Relaxed surfaces of K2BeSiS4 (C2/c)

Miller indices refer to the conventional cell with roughly a = 10.0 Å, b = 9.9 Å, c = 14.7 Å, beta = 100.5°. A slab's termination, or an adsorbate's site, needn't be the most stable one. Unless it was free, the lattice is the bulk crystal's, which may come from another functional.

A (021) slab (12 Be, 24 K, 48 S and 12 Si atoms), relaxed in r2SCAN:
96
Lattice="10.048 0 0 -2.2816 15.2252 0 0 0 30.9873" pbc="T T F"
S 2.186 8.404 7.742
S 0.809 13.409 8.226
K 0.01 10.521 8.402
Be 1.288 7.054 8.846
S 0.499 0.262 9.03
S 2.148 5.259 9.357
Be 2.997 8.731 9.493
K 6.8 5.346 9.625
K 2.702 2.26 9.714
Si -0.425 13.943 9.786
S 8.137 2.564 9.981
S -0.361 7.544 10.026
K 3.398 13.183 10.09
S 4.589 7.641 10.184
S -1.614 12.345 10.617
Si 9.376 1.052 10.688
Si 3.385 6.024 10.888
S 2.08 9.862 10.99
K 7.328 9.475 11.133
S 0.857 14.775 11.316
S 5.895 14.69 11.436
Si 0.792 8.301 11.667
S 4.505 4.461 11.761
K -0.545 4.68 11.843
K 5.757 1.488 12.032
S 0.674 1.798 12.225
Be 7.25 13.263 12.202
S 2.067 6.734 12.487
S 7.106 6.685 12.479
Be 1.862 0.118 12.904
S 5.843 11.614 12.951
K 0.834 12.046 12.959
Be 5.933 5.274 13.339
K 4.69 8.665 13.283
S -0.375 8.93 13.307
S -1.593 13.897 13.721
S 3.41 13.851 13.755
Be 8.263 7.293 14.024
S 7.03 3.547 14.103
K 8.317 0.61 14.389
K 1.955 3.861 14.359
S 3.309 0.935 14.478
Si 4.656 12.263 14.586
S -0.486 5.863 14.852
S 4.624 5.918 14.866
S 3.369 10.726 15.319
K -1.65 11.22 15.296
Si 2.187 14.63 15.387
Si 8.322 4.324 15.6
K 2.11 7.734 15.692
S 7.139 8.228 15.668
S 5.885 13.037 16.122
S 0.947 13.092 16.136
Si 5.853 6.691 16.401
S 9.481 2.794 16.51
K 4.474 3.119 16.599
K -1.494 15.093 16.629
S 5.76 0.182 16.885
Be 2.246 11.661 16.963
S 7.099 5.103 17.232
S 2.053 5.057 17.267
Be 4.576 13.68 17.649
S 0.836 10.024 17.68
K 5.818 10.29 17.705
K -0.374 6.909 18.029
S 4.666 7.34 18.037
Be 0.88 3.611 18.083
S -1.606 12.221 18.5
S 3.403 12.269 18.508
S 2.069 1.931 18.762
Be 3.259 5.692 18.785
K 7.033 2.241 18.955
K 1.006 14.275 19.144
S 6.004 14.493 19.227
Si -0.331 10.653 19.32
S 4.614 4.264 19.551
S -0.397 4.179 19.672
K 3.18 9.479 19.854
S 8.429 9.092 19.998
Si 7.124 12.931 20.099
Si 3.414 2.677 20.299
S 2.075 6.609 20.37
S 5.919 11.314 20.803
K 7.111 5.771 20.897
S 4.653 1.165 21.006
S 0.822 11.41 20.961
Si 0.886 5.011 21.202
K 0.041 1.469 21.273
K 3.709 13.608 21.362
Be 7.511 10.223 21.495
S -1.687 13.695 21.63
S 2.243 3.467 21.957
Be -0.827 11.901 22.141
K 0.451 8.433 22.585
S -0.348 5.545 22.761
S 8.323 10.55 23.245

A (11-2) slab (8 Be, 16 K, 32 S and 8 Si atoms), relaxed in r2SCAN:
64
Lattice="7.0883 0 0 1.8771 18.8856 0 0 0 27.0755" pbc="T T F"
K 3.661 16.926 8.225
S 7.148 17.436 8.157
Be 7.042 15.388 8.272
S 5.377 14.342 8.388
S 1.753 14.397 8.494
K 7.101 11.782 8.887
K 3.623 11.826 8.972
S 5.378 9.684 10.328
S 1.82 9.781 10.306
Si 7.06 17.701 10.273
K 5.245 4.005 10.368
Be 5.369 14.718 10.444
S 3.559 6.71 10.548
S 7.155 6.75 10.522
Si 1.755 14.639 10.618
S 1.677 3.825 10.822
S 5.327 0.804 10.879
S 5.328 16.737 11.022
Si 7.175 8.814 11.106
S 1.787 16.749 11.093
Be 3.564 8.683 11.226
K 1.792 0.742 11.275
Si 1.85 5.813 11.406
S 3.561 13.862 11.445
S 7.109 13.763 11.482
Be 5.151 1.04 13.185
K 5.31 6.259 13.197
S 3.576 9.021 13.238
S 7.157 9.036 13.215
K 1.851 11.62 13.192
K 5.306 11.56 13.177
S 5.259 3.13 13.529
S 1.763 6.059 13.546
S 3.446 0.168 13.837
S 6.953 0.154 13.861
K 1.712 2.93 13.879
Be 1.87 8.15 13.89
K 3.593 16.515 13.899
K 7.048 16.456 13.884
S 5.338 14.213 15.631
S 1.79 14.312 15.594
Si 5.171 3.376 15.669
Be 3.458 0.507 15.849
K 5.23 8.447 15.801
Si 6.935 0.375 15.969
S 7.112 11.326 15.983
S 3.57 11.338 16.053
S 1.695 8.386 16.196
S 5.344 5.365 16.254
S 3.463 2.479 16.527
Si 7.144 13.436 16.457
S 6.955 2.439 16.553
Be 3.53 13.357 16.632
K 1.776 5.185 16.708
S 3.521 18.391 16.747
Si 1.839 10.374 16.802
S 7.079 18.294 16.77
K 5.275 16.249 18.103
K 1.797 16.293 18.189
S 7.146 13.678 18.581
S 3.522 13.733 18.688
Be 1.857 12.688 18.804
S 1.751 10.639 18.919
K 5.238 11.149 18.85

A (100) slab (12 Be, 24 K, 48 S and 12 Si atoms), relaxed in r2SCAN:
96
Lattice="10.0009 0 0 0 14.6397 0 0 0 31.0638" pbc="T T F"
S 4.25 0.808 7.969
S 5.751 8.128 7.969
S 6.93 3.069 8.154
S 3.071 10.389 8.154
K 4.772 5.287 8.385
K 5.229 12.607 8.385
Si 5.71 1.641 9.137
Si 4.291 8.961 9.137
Be 7.838 3.679 9.848
Be 2.162 10.999 9.848
K 1.699 0.747 9.994
K 8.301 8.066 9.994
S 6.931 0.275 10.264
S 3.07 7.595 10.264
S 4.438 2.742 10.621
S 9.472 2.855 10.563
S 5.563 10.062 10.621
S 0.529 10.175 10.563
S 6.872 5.148 11.036
S 3.129 12.468 11.036
K 2.018 4.781 11.176
K 7.983 12.1 11.176
Be 8.247 1.46 11.527
Be 1.754 8.78 11.527
Si 5.697 3.711 12.092
Si 4.304 11.031 12.092
K 4.424 0.233 12.695
S 0.603 7.251 12.672
K 5.577 7.553 12.695
S 9.398 14.571 12.672
S 6.965 2.313 13.03
S 3.036 9.633 13.03
S 1.95 2.216 13.089
S 8.051 9.536 13.089
K 9.414 4.311 13.388
K 0.587 11.631 13.388
S 4.378 4.626 13.492
S 5.622 11.946 13.492
Si 0.757 0.795 14.07
Si 9.244 8.115 14.07
Be 3.197 3.068 14.585
Be 6.803 10.387 14.585
S 8.101 6.654 15.102
S 1.9 13.974 15.102
K 3.186 7.104 15.185
K 6.815 14.424 15.185
S 4.423 1.778 15.532
S 9.458 1.778 15.532
S 0.542 9.098 15.532
S 5.578 9.098 15.532
K 6.815 3.771 15.879
K 3.186 11.091 15.879
S 1.9 4.222 15.962
S 8.101 11.541 15.962
Be 3.197 0.488 16.479
Be 6.803 7.808 16.479
Si 0.757 2.76 16.994
Si 9.244 10.08 16.994
S 5.622 6.249 17.572
S 4.378 13.569 17.572
K 0.587 6.564 17.675
K 9.414 13.884 17.675
S 6.965 1.243 18.034
S 1.95 1.339 17.975
S 3.036 8.562 18.034
S 8.051 8.659 17.975
K 4.424 3.323 18.369
S 9.398 3.624 18.391
K 5.577 10.642 18.369
S 0.603 10.944 18.391
Si 4.304 7.165 18.972
Si 5.697 14.484 18.972
Be 8.247 2.096 19.537
Be 1.754 9.416 19.537
K 7.983 6.095 19.888
K 2.018 13.415 19.888
S 3.129 5.727 20.028
S 6.872 13.047 20.028
S 4.438 0.813 20.443
S 5.563 8.133 20.443
S 9.472 0.7 20.5
S 0.529 8.02 20.5
S 6.931 3.28 20.8
S 3.07 10.6 20.8
K 1.699 2.809 21.07
K 8.301 10.129 21.07
Be 2.162 7.196 21.216
Be 7.838 14.516 21.216
Si 5.71 1.914 21.927
Si 4.291 9.234 21.927
K 5.229 5.588 22.679
K 4.772 12.908 22.679
S 6.93 0.486 22.909
S 3.071 7.806 22.909
S 4.25 2.747 23.095
S 5.751 10.067 23.095

A (10-1) slab (12 Be, 24 K, 48 S and 12 Si atoms), relaxed in r2SCAN:
96
Lattice="10.0009 0 0 0 16.1299 0 0 0 28.8974" pbc="T T F"
S 1.673 6.303 7.767
S 3.328 14.368 7.767
Be 2.708 7.765 8.736
Be 2.293 15.83 8.736
K 3.949 4.486 8.765
K 1.052 12.551 8.765
S 3.211 1.547 8.857
S 1.79 9.612 8.857
K 7.981 1.339 9.036
K 7.02 9.404 9.036
S 9.159 4.266 9.172
S 5.843 12.331 9.172
Si 0.574 5.733 9.487
Si 4.426 13.798 9.487
S 4.397 7.452 9.752
S 0.603 15.517 9.752
S 9.345 7.456 10.092
S 5.656 15.521 10.092
Si 4.346 1.055 10.571
Si 0.655 9.12 10.571
K 6.789 5.642 11.002
K 8.212 13.707 11.002
S 5.643 2.664 11.087
S 1.908 5.308 11.14
S 9.358 10.729 11.087
S 3.092 13.373 11.14
K 0.629 2.351 11.156
K 4.372 10.416 11.156
Be 3.212 7.021 11.449
Be 1.788 15.086 11.449
S 3.047 0.528 12.153
S 8.098 0.572 12.217
S 1.954 8.593 12.153
S 6.903 8.637 12.217
Be 6.83 2.124 12.915
Be 8.171 10.189 12.915
K 9.403 6.776 13.246
K 5.598 14.841 13.246
S 4.388 6.512 13.267
S 0.612 14.577 13.267
S 8.114 3.869 13.357
S 6.887 11.934 13.357
K 3.172 3.465 13.492
K 1.829 11.53 13.492
Si 9.276 0.002 13.859
Si 5.725 8.067 13.859
S 0.58 1.656 14.449
S 5.596 1.656 14.449
S 4.421 9.721 14.449
S 9.405 9.721 14.449
Si 9.276 3.31 15.038
Si 5.725 11.375 15.038
K 1.829 7.913 15.405
K 3.172 15.978 15.405
S 6.887 7.509 15.541
S 8.114 15.574 15.541
S 0.612 4.865 15.631
S 4.388 12.93 15.631
K 5.598 4.601 15.652
K 9.403 12.666 15.652
Be 6.83 1.188 15.982
Be 8.171 9.253 15.982
S 8.098 2.74 16.68
S 3.047 2.784 16.744
S 1.954 10.849 16.744
S 6.903 10.805 16.68
Be 1.788 4.356 17.448
Be 3.212 12.421 17.448
K 0.629 0.962 17.741
K 4.372 9.027 17.741
S 5.643 0.648 17.811
S 3.092 6.07 17.758
S 9.358 8.713 17.811
S 1.908 14.135 17.758
K 8.212 5.735 17.895
K 6.789 13.8 17.895
Si 4.346 2.257 18.326
Si 0.655 10.322 18.326
S 5.656 3.922 18.806
S 9.345 11.987 18.806
S 0.603 3.926 19.146
S 4.397 11.99 19.146
Si 4.426 5.645 19.411
Si 0.574 13.71 19.411
S 5.843 7.112 19.726
S 9.159 15.177 19.726
K 7.981 1.974 19.862
K 7.02 10.039 19.862
S 3.211 1.765 20.04
S 1.79 9.83 20.04
K 1.052 6.891 20.133
K 3.949 14.956 20.133
Be 2.293 3.612 20.162
Be 2.708 11.677 20.162
S 3.328 5.074 21.13
S 1.673 13.139 21.13

A (11-1) slab (8 Be, 16 K, 32 S and 8 Si atoms), relaxed in r2SCAN:
64
Lattice="7.0883 0 0 1.9104 15.2762 0 0 0 28.384" pbc="T T F"
K 5.276 3.201 7.584
S 1.674 2.739 7.911
S 3.562 5.495 8.794
S 7.153 5.55 8.772
K 7.111 10.801 9.028
K 3.63 10.821 9.118
Si 1.843 4.339 9.215
S 5.385 13.339 9.489
S 1.775 13.357 9.611
S 5.378 8.338 9.68
S 1.826 8.429 9.69
Be 7.056 14.331 9.746
Si 7.177 7.251 10.083
K 1.759 0.684 10.189
Be 3.563 7.082 10.152
S 5.258 1.01 10.387
K 5.303 4.174 11.141
S 1.756 3.753 11.3
Be 5.381 12.947 11.531
Si 1.769 12.812 11.671
S 3.577 6.632 12.142
S 7.158 6.66 12.117
S 7.125 11.68 12.163
S 3.575 11.793 12.171
Be 1.868 5.589 12.406
Si 5.163 0.497 12.46
S 5.35 14.609 12.812
S 8.885 14.603 12.887
K 1.853 9.108 13.024
K 5.303 9.057 12.99
S 5.305 2.159 13.731
K 1.773 1.888 13.886
K 5.216 5.286 14.498
S 1.683 5.015 14.653
K 7.046 13.342 15.36
K 3.596 13.393 15.394
S 7.102 7.847 15.497
S 3.549 7.841 15.572
Si 1.826 6.677 15.924
Be 5.12 1.585 15.978
S 3.412 0.542 16.242
S 5.324 10.657 16.213
S 1.774 10.77 16.221
S 6.918 0.514 16.267
Si 7.13 9.638 16.713
Be 3.518 9.503 16.853
S 5.232 3.421 17.084
K 1.686 3 17.244
S 1.73 6.164 17.997
Be 3.425 0.092 18.232
K 5.23 6.49 18.195
Si 8.811 15.199 18.301
Be 1.843 8.119 18.638
S 7.073 14.021 18.694
S 3.521 14.113 18.705
S 7.124 9.093 18.773
S 3.514 9.111 18.895
Si 5.145 2.835 19.169
K 5.269 11.629 19.266
K 1.787 11.65 19.356
S 6.924 1.624 19.612
S 3.426 1.679 19.59
S 5.314 4.435 20.473
K 1.712 3.973 20.8

A (001) slab (4 Be, 8 K, 16 S and 4 Si atoms), relaxed in r2SCAN:
32
Lattice="7.0883 0 0 -0.0333 7.0883 0 0 0 27.7136" pbc="T T F"
S 0.876 1.792 7.751
S 4.432 1.725 7.859
K 0.896 5.326 8.302
K 4.359 5.299 8.385
Si 6.235 1.875 8.967
Be 2.599 1.907 9.128
S 6.21 3.585 10.227
S 2.624 0.111 10.294
S 6.207 0.092 10.269
S 2.621 3.607 10.255
Be 0.917 3.576 11.342
Si 0.909 0.123 11.516
K 4.355 1.897 12.312
K 4.278 5.344 12.324
S 0.738 5.408 12.647
S 0.82 1.855 12.744
S 4.325 0.079 14.97
S 4.373 3.615 15.067
K 0.79 0.038 15.402
K 0.834 3.679 15.39
Si 4.235 1.812 16.197
Be 4.194 5.447 16.372
S 2.521 1.823 17.42
S 6.026 1.842 17.444
S 2.49 5.416 17.458
S 5.989 5.438 17.487
Be 2.546 0.028 18.585
Si 5.998 0.06 18.747
K 0.752 3.724 19.329
K 4.216 3.697 19.411
S 0.712 0.21 19.854
S 4.269 0.142 19.963

A (110) slab (8 Be, 16 K, 32 S and 8 Si atoms), relaxed in r2SCAN:
64
Lattice="7.0883 0 0 1.9437 14.5101 0 0 0 28.7894" pbc="T T F"
S 5.386 10.291 7.737
S 1.784 10.226 7.806
K 5.052 0.651 8.267
S 1.658 0.696 8.359
Be 7.071 10.976 8.372
K 1.846 5.123 9.301
Be 5.388 9.04 9.303
K 5.323 5.203 9.384
S 7.145 7.605 9.399
Si 1.786 8.854 9.36
K 3.66 12.205 9.434
S 3.587 7.711 9.462
S 7.206 12.498 9.894
Si 1.828 1.463 10.261
S 3.571 2.71 10.397
S 7.13 2.765 10.447
S 1.818 9.873 11.324
S 5.378 9.912 11.283
Si 7.106 11.086 11.487
S 1.763 0.061 11.858
K 5.315 0.415 11.985
Be 3.568 3.552 12.387
Si 7.179 3.725 12.419
S 5.379 4.884 12.495
S 1.828 4.957 12.507
K 7.083 7.629 12.87
K 3.634 7.665 12.916
K 3.708 11.695 13.291
S 7.238 12.007 13.402
Be 1.88 1.175 13.736
S 3.588 2.242 13.911
S 7.161 2.276 13.929
S 1.771 9.399 14.86
S 5.345 9.433 14.878
Be 7.052 10.5 15.053
S 3.638 14.178 15.388
K 7.168 14.49 15.498
K 1.849 4.046 15.919
K 5.298 4.01 15.874
S 7.105 6.717 16.283
S 3.553 6.791 16.294
Si 1.753 7.95 16.371
Be 5.364 8.123 16.403
K 3.618 11.26 16.805
S 7.169 11.614 16.932
Si 1.827 0.589 17.302
S 3.554 1.763 17.507
S 7.115 1.802 17.466
S 1.802 8.91 18.342
S 5.361 8.965 18.392
Si 7.104 10.212 18.529
S 3.67 13.688 18.895
S 5.345 3.964 19.328
Si 7.146 2.821 19.43
S 1.787 4.07 19.391
K 3.609 6.472 19.405
K 7.216 13.981 19.355
Be 3.544 2.635 19.486
K 7.086 6.552 19.488
Be 1.861 0.699 20.417
S 7.274 10.979 20.43
K 3.88 11.024 20.522
S 7.148 1.449 20.983
S 3.546 1.384 21.053

A (111) slab (8 Be, 16 K, 32 S and 8 Si atoms), relaxed in r2SCAN:
64
Lattice="7.0883 0 0 1.977 16.9769 0 0 0 30.758" pbc="T T F"
S 3.54 15.448 7.832
Si 3.784 15.555 9.81
K 3.711 10.421 10.265
K 5.303 2.336 10.404
K 7.281 14.293 10.433
K 1.813 2.386 10.496
S 5.461 16.736 10.499
S 2.035 16.754 10.577
S 3.728 13.62 10.803
S 1.768 7.913 11.211
S 5.381 8.017 11.187
S 7.127 4.858 11.329
S 3.588 4.896 11.454
Si 1.783 5.922 11.923
Be 5.385 6.105 11.968
Be 7.071 8.341 12.095
Be 5.508 16.689 12.605
Si 2.055 16.842 12.731
Be 3.849 13.972 12.886
S 5.359 0.904 13.251
S 1.808 0.947 13.375
S 2.041 14.895 13.533
S 5.575 14.862 13.466
K 3.657 8.703 13.73
S 3.66 11.903 13.79
K 7.221 12.333 13.967
S 1.808 5.941 14.132
S 5.393 5.996 14.13
S 7.198 8.972 14.084
K 3.634 3.171 14.788
K 7.066 3.2 14.754
Si 7.111 6.978 14.857
Si 3.798 11.907 15.901
K 3.844 15.685 16.004
K 7.275 15.714 15.97
S 2.012 12.943 16.625
S 5.516 12.889 16.628
S 3.711 9.913 16.674
K 3.688 6.552 16.791
S 7.249 6.981 16.968
K 7.252 10.182 17.028
S 1.78 3.989 17.225
S 5.334 4.023 17.292
S 7.125 0.961 17.383
S 3.573 1.004 17.507
Be 7.06 4.912 17.872
Si 1.766 2.043 18.026
Be 5.401 2.196 18.153
Be 3.838 10.543 18.663
Be 5.524 12.78 18.79
Si 2.038 12.962 18.835
S 7.321 13.988 19.304
S 3.782 14.027 19.429
S 2.053 10.972 19.547
S 5.528 10.868 19.571
S 7.181 5.264 19.955
S 1.786 2.131 20.181
S 5.448 2.149 20.259
K 3.628 4.591 20.325
K 2.008 16.498 20.262
K 5.606 16.548 20.354
K 7.198 8.463 20.493
Si 7.125 3.33 20.948
S 7.369 3.436 22.926
